Relaxed point defects in RhAg3Cl6 (R3)

Each is one defect in a periodic cell, named by the atoms that it adds and removes. Nearby atoms may have rearranged, and its site needn't be the most stable one. Unless it was free, the lattice is the bulk crystal's, which may come from another functional.

One interstitial H atom (Ag15Cl30HRh5, charge +1), relaxed in r2SCAN:
51
Lattice="-5.3028 9.1846 0 5.3028 9.1846 0 -5.3028 3.0615 -12.033" pbc="T T T"
Cl -6.511 16.736 -11.069
Cl -5.922 13.496 -11.035
Cl -3.427 15.624 -10.985
Ag -3.807 8.337 -10.903
Ag -5.378 10.813 -10.866
Ag -6.694 8.204 -10.798
Cl -4.662 4.895 -10.72
Cl -1.917 11.988 -10.711
Cl -4.117 19.963 -10.684
Rh -5.332 15.292 -9.637
Cl -3.321 9.262 -8.671
Cl -6.28 10.788 -8.577
Ag -1.052 10.912 -8.641
Ag -3.575 2.568 -8.508
Cl -6.12 7.503 -8.483
Ag -0.333 13.859 -8.5
Cl -1.954 5.735 -8.344
Cl -4.11 13.83 -8.281
Cl -4.739 17.139 -8.292
Rh -5.176 9.199 -7.219
Cl -1.118 13.843 -6.194
Cl -3.459 3.145 -6.143
Ag -1.398 4.985 -6.08
Ag -0.406 7.692 -6.072
Cl -1.038 10.519 -6.129
Ag -3.743 14.735 -6.06
H -2.793 10.736 -5.987
Cl -4.066 7.621 -5.893
Cl -4.19 10.988 -5.939
Cl -7.03 9.232 -5.791
Rh -0.09 12.26 -4.789
Cl -0.653 4.254 -3.845
Cl -1.211 7.563 -3.765
Cl -3.401 15.616 -3.813
Ag -3.855 8.146 -3.496
Cl 0.861 13.95 -3.499
Ag -1.448 17.626 -3.516
Cl 0.902 10.636 -3.413
Cl -1.994 12.242 -3.421
Ag -4.745 11.058 -3.308
Rh 0.018 6.049 -2.443
Cl -1.235 1.42 -1.457
Cl -3.44 9.515 -1.405
Cl -0.654 16.583 -1.39
Cl 1.164 4.479 -1.152
Ag -1.361 11.311 -1.206
Ag 1.563 11.52 -1.198
Ag -0.051 13.94 -1.216
Cl -1.881 5.792 -1.088
Cl 0.791 7.791 -1.1
Rh 5.275 9.203 -0.01

One interstitial H atom (Ag15Cl30HRh5, charge -1), loosely relaxed in r2SCAN:
51
Lattice="-5.3028 9.1846 0 5.3028 9.1846 0 -5.3028 3.0615 -12.033" pbc="T T T"
H -4.988 4.141 -11.332
Cl -3.417 15.539 -11.089
Cl -6.029 13.527 -10.972
Cl -6.446 16.822 -10.954
Ag -6.801 8.335 -10.821
Ag -5.222 10.827 -10.806
Cl -1.978 11.993 -10.761
Ag -3.873 8.196 -10.737
Cl -4.175 19.935 -10.734
Cl -4.195 5.619 -10.248
Rh -5.241 15.304 -9.623
Ag -3.791 2.554 -8.561
Cl -3.495 9.459 -8.623
Cl -6.406 10.947 -8.586
Cl -6.361 7.661 -8.512
Ag -1.381 11.4 -8.494
Cl -4.017 13.756 -8.356
Ag -0.086 14.19 -8.276
Cl -4.46 17.075 -8.311
Cl -1.761 5.932 -8.165
Rh -5.381 9.339 -7.213
Cl -0.833 10.473 -6.282
Cl -3.439 3.244 -6.224
Ag -0.181 7.781 -6.074
Cl -1.149 13.77 -6.126
Ag -3.795 14.522 -6.065
Ag -1.349 5.03 -5.966
Cl -4.33 7.641 -5.959
Cl -4.422 11.019 -5.878
Cl -1.979 18.464 -5.851
Rh -0.018 12.15 -4.833
Cl -3.512 15.536 -3.867
Cl -1.265 7.588 -3.849
Cl -0.799 4.291 -3.714
Ag -1.514 17.427 -3.711
Ag -3.912 8.266 -3.623
Ag -5.352 10.822 -3.621
Cl 1.022 10.504 -3.546
Cl -1.919 11.997 -3.466
Cl 0.893 13.783 -3.445
Rh -0.061 6.125 -2.434
Cl -0.819 16.291 -1.687
Cl -3.512 9.406 -1.462
Cl 4.016 10.559 -1.496
Ag 1.46 11.432 -1.282
Ag -0.296 13.79 -1.254
Ag -1.452 11.143 -1.198
Cl 1.12 4.611 -1.109
Cl -1.95 5.964 -1.07
Cl 0.729 7.916 -1.144
Rh -0.11 18.256 -0.12

One interstitial H atom (Ag15Cl30HRh5, atomic moments summing to 0.9 μB), loosely relaxed in r2SCAN:
51
Lattice="-5.3028 9.1846 0 5.3028 9.1846 0 -5.3028 3.0615 -12.033" pbc="T T T"
H -4.953 4.624 -11.494
Cl -3.434 15.547 -11.051
Cl -6.059 13.537 -11.008
Cl -6.485 16.833 -11.001
Ag -6.826 8.339 -10.824
Ag -3.881 8.333 -10.825
Ag -5.386 10.865 -10.841
Cl -4.108 19.862 -10.686
Cl -1.845 12.14 -10.624
Cl -4.254 5.356 -10.482
Rh -5.306 15.313 -9.643
Cl -6.261 7.541 -8.566
Cl -3.461 9.35 -8.619
Cl -6.391 10.843 -8.572
Ag -3.786 2.313 -8.425
Ag -1.415 11.266 -8.412
Ag -0.157 13.988 -8.375
Cl -4.134 13.756 -8.337
Cl -4.539 17.087 -8.324
Cl -1.874 5.939 -8.245
Rh -5.351 9.233 -7.214
Cl -3.457 3.293 -6.204
Cl -0.773 10.447 -6.198
Cl -1.207 13.728 -6.172
Ag -0.143 7.785 -6.055
Ag -3.822 14.537 -6.057
Ag -1.411 5.13 -6.007
Cl -4.334 7.566 -5.923
Cl -4.417 10.912 -5.885
Cl -1.951 18.372 -5.866
Rh -0.034 12.206 -4.813
Cl -0.784 4.312 -3.782
Cl -1.215 7.604 -3.832
Cl -3.473 15.52 -3.84
Ag -1.484 17.412 -3.676
Ag -3.866 8.322 -3.643
Ag -5.39 10.833 -3.641
Cl 1.081 10.631 -3.487
Cl -1.943 12.027 -3.469
Cl 0.788 13.937 -3.476
Rh -0.048 6.101 -2.435
Cl -0.903 16.471 -1.503
Cl -1.157 1.443 -1.421
Cl -3.412 9.315 -1.422
Ag -1.384 11.166 -1.251
Ag 1.528 11.551 -1.264
Ag -0.306 13.884 -1.273
Cl 1.11 4.563 -1.12
Cl -1.957 5.893 -1.104
Cl 0.732 7.873 -1.109
Rh 0.003 18.267 -0.034
